Relaxed surfaces of CuHg2AlS4 (I-4)

Miller indices refer to the conventional cell with roughly a = 5.7 Å, c = 11.1 Å. A slab's termination, or an adsorbate's site, needn't be the most stable one. Unless it was free, the lattice is the bulk crystal's, which may come from another functional.

A (001) slab (3 Al, 3 Cu, 6 Hg and 12 S atoms), relaxed in r2SCAN with the first 10 atoms held:
24
Lattice="5.648 0 0 0 5.648 0 0 0 30.5469" pbc="T T F"
Hg 0 0 12.539
Cu 2.824 2.824 12.539
S 4.253 1.662 13.911
S 1.395 3.986 13.911
Hg 2.824 0 15.273
Al 0 2.824 15.273
S 1.162 1.429 16.636
S 4.486 4.219 16.636
Cu 0 0 18.008
Hg 2.824 2.824 18.008
Cu 0 0 8.375
S 3.963 1.293 8.447
S 1.685 4.355 8.447
Hg 0 2.824 9.458
Al 2.824 0 9.916
S 1.615 1.415 11.238
S 4.033 4.233 11.238
S 4.204 1.112 19.453
S 1.443 4.536 19.453
Hg 0 2.824 20.622
Al 2.824 0 20.851
S 1.798 1.468 22.287
S 3.85 4.18 22.287
Hg 0 0 22.55

A (110) slab (6 Al, 6 Cu, 12 Hg and 24 S atoms), relaxed in r2SCAN:
48
Lattice="7.9874 0 0 0 10.9379 0 0 0 26.1211" pbc="T T F"
S 5.822 3.819 7.02
S 1.768 9.295 6.982
Hg 7.118 5.523 7.885
Cu 0.686 10.863 7.876
S 3.717 6.787 8.747
S 4.361 1.099 8.943
S 0.051 1.677 8.895
Al 5.974 2.679 8.922
Al 1.936 8.288 8.869
S 0.025 7.079 9.41
Hg 2.561 2.512 9.6
Hg 5.406 8.208 9.653
Hg 0.25 0.074 10.834
S 6.07 4.031 10.822
S 2.265 9.485 10.855
Cu 4.005 0.108 10.992
Hg 3.994 5.554 11.008
Cu 7.851 5.489 11.077
S 1.775 4.18 11.232
S 5.966 9.767 11.396
S 3.758 1.415 12.9
Al 1.941 2.779 13.026
S 7.787 6.808 12.98
S 0.201 1.34 13.141
Hg 6.031 2.751 13.06
Hg 1.957 8.22 13.061
Al 6.046 8.248 13.095
S 4.23 6.884 13.221
S 2.021 4.298 14.725
S 6.213 9.649 14.889
Cu 0.137 0.02 15.044
Hg 3.993 0.086 15.113
Cu 3.982 5.577 15.129
S 5.723 4.016 15.266
Hg 7.737 5.543 15.287
S 1.918 9.499 15.299
Hg 2.582 2.739 16.468
Hg 5.426 7.981 16.522
S 7.962 1.61 16.711
S 3.626 6.568 17.178
S 7.937 7.146 17.226
Al 2.013 8.148 17.199
Al 6.052 2.819 17.252
S 4.27 1.318 17.374
Hg 0.87 0.054 18.237
Cu 7.302 5.394 18.245
S 6.219 3.826 19.139
S 2.166 9.288 19.101

A (001) slab (6 Al, 6 Cu, 12 Hg and 24 S atoms), relaxed in r2SCAN with the first 16 atoms held:
48
Lattice="5.648 0 0 0 11.2959 0 0 0 29.1745" pbc="T T F"
S 1.662 1.395 12.539
S 3.986 4.253 12.539
S 1.662 7.043 12.539
S 3.986 9.901 12.539
Al 2.824 0 13.901
Hg 0 2.824 13.901
Al 2.824 5.648 13.901
Hg 0 8.472 13.901
S 4.219 1.162 15.263
S 1.429 4.486 15.263
S 4.219 6.809 15.263
S 1.429 10.134 15.263
Cu 0 0 16.636
Hg 2.824 2.824 16.636
Cu 0 5.648 16.636
Hg 2.824 8.472 16.636
S 1.442 1.866 6.95
S 4.206 9.432 6.95
S 0.654 6.476 7.249
S 4.994 4.82 7.25
Hg 2.824 0.001 7.538
Hg 2.823 5.648 8.426
Al 0.291 2.925 8.489
Al 5.356 8.372 8.488
S 4.338 1.777 9.642
S 1.309 9.519 9.642
S 1.553 4.037 9.986
S 4.094 7.259 9.985
Hg 5.646 -0.001 10.811
Hg 0 5.649 11.134
Cu 2.965 2.706 11.185
Cu 2.683 8.59 11.185
S 1.189 1.423 17.971
S 4.458 4.227 17.972
S 1.202 7.059 17.977
S 4.449 9.882 17.976
Al 0 2.825 19.334
Al 0 8.47 19.303
Hg 2.836 0.029 19.588
Hg 2.812 5.617 19.593
S 4.468 7.146 20.716
S 1.181 9.796 20.713
S 4.492 1.513 20.777
Cu 2.823 2.823 20.839
S 1.154 4.134 20.78
Cu 2.825 8.472 21.222
Hg 1.418 7.014 23.016
Hg 4.235 9.935 23.008

A (101) slab (6 Al, 6 Cu, 12 Hg and 24 S atoms), relaxed in r2SCAN with the first 20 atoms held:
48
Lattice="5.648 0 0 0 12.3101 0 0 0 29.1952" pbc="T T F"
Hg 0 5.993 12.088
Hg 2.824 12.148 12.088
S 1.662 4.127 12.734
S 4.486 10.282 12.734
Hg 0 2.268 13.343
Hg 2.824 8.423 13.343
S 1.395 0.286 14.19
S 4.219 6.441 14.19
Al 2.824 4.698 14.598
Al 0 10.853 14.598
S 3.986 2.848 15.212
S 1.162 9.003 15.212
Cu 2.824 0.972 15.852
Cu 0 7.127 15.852
S 1.429 5.375 16.255
S 4.253 11.53 16.255
Hg 0 3.402 17.107
Hg 2.824 9.557 17.107
S 1.662 1.536 17.752
S 4.486 7.691 17.752
S 1.884 6.85 7.506
S 4.57 0.467 7.631
Hg 2.833 1.966 8.069
Hg 0.036 5.923 8.569
Hg 3.021 10.831 8.857
S 4.41 8.895 8.973
S 1.08 3.077 9.122
Al 2.814 7.363 9.467
Al 5.599 1.152 9.559
S 3.931 5.443 10.143
S 1.095 11.601 10.175
Cu 2.718 3.554 10.772
Cu 5.572 9.636 10.803
S 4.196 1.819 11.19
S 1.453 7.965 11.191
Hg 0.056 11.872 18.323
Hg 2.729 6.176 18.667
S 4.195 3.892 19.144
S 1.364 9.94 19.17
Al 2.828 2.164 19.59
Al 5.534 8.208 19.792
S 3.818 0.169 20.218
Cu 0.372 4.366 20.356
S 1.133 6.449 20.449
Cu 3.129 10.268 20.398
Hg 5.644 1.331 21.178
S 1.715 2.901 21.431
S 4.394 8.916 21.475

A (102) slab (6 Al, 6 Cu, 12 Hg and 24 S atoms), relaxed in r2SCAN with the first 16 atoms held:
48
Lattice="5.648 0 0 0 15.7238 0 0 0 24.3107" pbc="T T F"
S 1.429 5.82 10.999
S 1.662 1.704 11.193
Hg 0 3.678 11.177
Cu 0 7.609 11.177
S 1.162 9.59 11.168
Al 0 11.54 11.177
Hg 0 15.471 11.177
S 1.395 13.322 11.347
S 4.253 11.653 12.963
Al 2.824 1.649 13.141
Hg 2.824 5.58 13.141
Hg 2.824 9.511 13.141
Cu 2.824 13.442 13.141
S 3.986 15.423 13.133
S 4.486 7.537 13.157
S 4.219 3.431 13.312
S 1.426 9.88 6.851
S 1.279 13.729 7.062
S 1.464 1.641 7.167
S 1.639 5.817 7.252
Hg 0.333 3.78 7.725
Hg 0.179 8.016 7.741
Cu 0.518 11.716 7.669
Al 0.364 15.583 7.784
Hg 2.681 9.744 9.019
Cu 2.717 1.764 9.091
Hg 2.763 13.425 9.097
S 4.212 15.698 9.055
S 3.941 3.73 9.2
Al 2.794 5.707 9.165
S 4.518 11.591 9.215
S 4.113 7.532 9.44
S 1.389 1.798 14.92
S 1.504 13.296 15.025
S 1.166 5.523 15.122
Al 5.645 7.485 15.144
Hg 0.023 15.392 15.141
Hg 5.466 11.204 15.228
Cu 5.503 3.604 15.271
S 1.412 9.269 15.251
Cu 3.234 9.48 16.518
Al 3.128 13.296 16.494
Hg 3.217 1.666 16.645
Hg 3.243 5.497 16.634
S 4.418 7.67 16.991
S 4.157 15.085 17.237
S 4.546 3.539 17.336
S 3.979 11.446 17.266
